Relaxed surfaces of PbMo3Te3 (Imma)

Miller indices refer to the conventional cell with roughly a = 12.1 Å, b = 4.5 Å, c = 14.3 Å. A slab's termination, or an adsorbate's site, needn't be the most stable one. Unless it was free, the lattice is the bulk crystal's, which may come from another functional.

A (001) slab (12 Mo, 4 Pb and 12 Te atoms), relaxed in r2SCAN+rVV10 with the first 10 atoms held:
28
Lattice="4.5827 0 0 0 11.7886 0 0 0 28.2081" pbc="T T F"
Pb 1.146 5.894 11.471
Mo 1.146 0 12.044
Te 1.146 2.812 12.173
Te 1.146 8.977 12.173
Te 3.437 0 13.758
Te 3.437 5.894 14.45
Te 1.146 3.082 16.035
Te 1.146 8.706 16.035
Mo 1.146 5.894 16.164
Pb 1.146 0 16.737
Te 1.146 0 7.311
Te 3.437 2.815 8.873
Te 3.437 8.974 8.873
Mo 3.437 0 8.999
Pb 3.437 5.894 9.565
Mo 1.146 1.331 9.771
Mo 1.146 10.458 9.771
Mo 3.437 1.333 11.282
Mo 3.437 10.456 11.282
Mo 3.437 4.561 16.926
Mo 3.437 7.227 16.926
Mo 1.146 4.564 18.437
Mo 1.146 7.225 18.437
Pb 3.437 0 18.643
Mo 3.437 5.894 19.209
Te 3.437 3.08 19.335
Te 3.437 8.709 19.335
Te 1.146 5.894 20.897

A (100) slab (12 Mo, 4 Pb and 12 Te atoms), relaxed in r2SCAN+rVV10:
28
Lattice="4.5827 0 0 0 14.3199 0 0 0 26.0983" pbc="T T F"
Te 1.146 1.613 7.595
Te 3.437 12.707 7.595
Mo 3.437 0.766 9.069
Mo 1.146 13.554 9.069
Pb 1.146 6.161 9.908
Pb 3.437 8.158 9.908
Mo 1.146 1.513 10.369
Te 3.437 3.22 10.423
Te 1.146 11.1 10.423
Mo 3.437 12.806 10.369
Mo 3.437 0.743 11.742
Mo 1.146 13.577 11.742
Te 1.146 5.526 12.851
Te 3.437 8.793 12.851
Te 1.146 1.633 13.247
Te 3.437 12.686 13.247
Mo 3.437 6.417 14.357
Mo 1.146 7.903 14.357
Te 3.437 3.94 15.676
Mo 1.146 5.646 15.729
Mo 3.437 8.673 15.729
Te 1.146 10.38 15.676
Pb 1.146 0.998 16.19
Pb 3.437 13.321 16.19
Mo 3.437 6.394 17.03
Mo 1.146 7.926 17.03
Te 1.146 5.547 18.503
Te 3.437 8.773 18.503

A (103) slab (18 Mo, 6 Pb and 18 Te atoms), relaxed in r2SCAN+rVV10 with the first 22 atoms held:
42
Lattice="4.5827 0 0 2.2914 19.0774 0 0 0 29.5159" pbc="T T F"
Mo 3.437 9.977 11.581
Pb 3.437 5.108 11.714
Mo 5.728 11.497 11.788
Te 3.437 17.864 11.806
Te 3.437 1.988 12.22
Te 1.146 8.939 12.963
Te 3.437 12.141 13.377
Mo 5.728 18.507 13.395
Pb 1.146 5.819 13.469
Mo 1.146 0.949 13.602
Te 5.728 15.852 14.331
Mo 3.437 17.559 14.601
Mo 3.437 1.518 15.006
Te 1.146 3.225 15.277
Mo 5.728 18.128 16.006
Pb 5.728 13.259 16.139
Mo 1.146 0.57 16.212
Te 3.437 6.937 16.231
Te 5.728 10.138 16.644
Te 3.437 17.09 17.388
Te 3.437 1.214 17.802
Mo 1.146 7.58 17.82
Pb 3.437 15.949 7.224
Te 5.728 9.78 7.398
Te 3.437 13.001 7.807
Mo 3.437 10.379 8.981
Pb 5.728 16.595 9.052
Mo 5.728 11.921 9.2
Te 3.437 7.718 9.887
Mo 1.146 9.432 10.177
Mo 3.437 12.471 10.59
Te 5.728 14.204 10.879
Pb 3.437 13.944 17.911
Mo 3.437 9.107 18.036
Te 1.146 4.944 18.761
Mo 3.437 6.627 19.003
Mo 5.728 9.662 19.428
Te 3.437 11.381 19.726
Mo 1.146 7.199 20.427
Mo 3.437 8.697 20.647
Te 3.437 6.139 21.752
Te 1.146 9.348 22.211

A (101) slab (12 Mo, 4 Pb and 12 Te atoms), relaxed in r2SCAN+rVV10 with the first 13 atoms held:
28
Lattice="4.5827 0 0 2.2914 9.274 0 0 0 32.0526" pbc="T T F"
Mo 5.728 9.013 12.018
Te 3.437 2.497 12.565
Te 3.437 8.76 13.728
Pb 5.728 4.797 14.458
Pb 3.437 6.259 15.661
Te 1.146 2.296 16.391
Te 5.728 8.559 17.555
Mo 3.437 2.043 18.101
Te 3.437 4.842 18.487
Mo 1.146 0.608 18.645
Mo 1.146 3.212 19.064
Mo 3.437 0.351 20.157
Mo 3.437 2.955 20.576
Te 3.437 0.522 7.328
Te 3.437 6.758 8.49
Mo 1.146 0.239 9.001
Te 1.146 3.028 9.362
Mo 5.728 8.1 9.534
Mo 3.437 1.434 9.97
Mo 3.437 7.843 11.069
Mo 1.146 1.182 11.453
Te 5.728 6.199 11.644
Te 3.437 7.969 20.754
Mo 1.146 1.503 21.117
Te 1.146 4.267 21.672
Te 3.437 1.228 22.86
Pb 3.437 6.723 23.5
Pb 5.728 8.175 24.772

A (102) slab (24 Mo, 8 Pb and 24 Te atoms), relaxed in r2SCAN+rVV10 with the first 31 atoms held:
56
Lattice="4.5827 0 0 0 27.5852 0 0 0 30.4975" pbc="T T F"
Pb 1.146 5.529 11.968
Mo 1.146 18.086 12.497
Mo 3.437 19.619 12.458
Mo 1.146 0.744 12.88
Mo 3.437 26.796 12.92
Pb 1.146 13.301 13.41
Te 1.146 20.509 13.923
Te 3.437 17.283 14.028
Mo 3.437 1.531 14.175
Te 1.146 3.259 14.168
Te 3.437 24.326 14.269
Mo 1.146 26.054 14.262
Te 1.146 10.302 14.409
Te 3.437 7.076 14.514
Pb 3.437 14.284 15.028
Mo 1.146 0.789 15.518
Mo 3.437 26.841 15.557
Mo 3.437 9.499 15.94
Mo 1.146 7.966 15.98
Pb 3.437 22.056 16.469
Te 3.437 1.679 16.983
Te 1.146 26.038 17.088
Mo 1.146 10.286 17.235
Te 3.437 12.014 17.228
Te 1.146 5.495 17.329
Mo 3.437 7.224 17.322
Te 3.437 19.057 17.469
Te 1.146 15.831 17.574
Pb 1.146 23.039 18.087
Mo 1.146 8.01 18.617
Mo 3.437 9.544 18.577
Pb 1.146 23.274 7.218
Te 1.146 20.468 8.29
Te 3.437 17.223 8.399
Pb 3.437 24.192 8.917
Mo 3.437 19.625 9.836
Mo 1.146 18.066 9.866
Pb 3.437 4.447 10.344
Mo 1.146 20.39 11.12
Te 3.437 22.149 11.126
Te 1.146 15.587 11.183
Mo 3.437 17.323 11.197
Te 3.437 1.598 11.33
Te 1.146 25.904 11.449
Mo 1.146 18.25 19.008
Mo 3.437 16.698 19.053
Te 1.146 10.438 20.024
Te 3.437 7.21 20.108
Mo 3.437 19.024 20.29
Te 1.146 20.77 20.293
Te 3.437 14.254 20.404
Mo 1.146 15.959 20.367
Mo 3.437 16.757 21.68
Mo 1.146 18.27 21.651
Te 3.437 19.17 23.087
Te 1.146 15.929 23.16

A (301) slab (18 Mo, 6 Pb and 18 Te atoms), relaxed in r2SCAN+rVV10 with the first 20 atoms held:
42
Lattice="4.5827 0 0 2.2914 22.2739 0 0 0 28.4552" pbc="T T F"
Mo 3.437 0.378 11.922
Te 5.728 16.144 11.952
Pb 1.146 5.992 12.082
Pb 3.437 7.817 12.583
Mo 5.728 13.431 12.744
Te 5.728 19.939 12.714
Mo 3.437 14.892 13.144
Te 1.146 10.691 13.372
Te 1.146 0.846 13.586
Mo 3.437 12.344 13.825
Mo 5.728 15.275 14.63
Te 1.146 4.499 14.869
Te 3.437 16.928 15.083
Mo 5.728 12.727 15.311
Te 3.437 7.679 15.742
Mo 3.437 14.188 15.712
Pb 5.728 19.801 15.872
Pb 3.437 21.627 16.373
Mo 3.437 4.967 16.533
Te 3.437 11.475 16.503
Te 5.728 21.483 7.294
Te 1.146 2.313 8.151
Pb 3.437 14.336 8.358
Mo 3.437 21.905 8.938
Pb 5.728 16.211 8.958
Mo 3.437 1.106 9.349
Te 3.437 19.165 9.587
Mo 5.728 20.838 9.994
Mo 1.146 1.48 10.799
Te 3.437 12.98 11.027
Te 3.437 3.12 11.313
Mo 3.437 21.211 11.522
Mo 1.146 6.405 16.931
Te 3.437 2.22 17.137
Te 5.728 14.632 17.342
Mo 1.146 3.865 17.654
Mo 3.437 6.788 18.466
Te 1.146 8.44 18.856
Mo 3.437 4.236 19.099
Mo 1.146 5.711 19.511
Te 1.146 3.028 20.301
Te 3.437 6.127 21.157
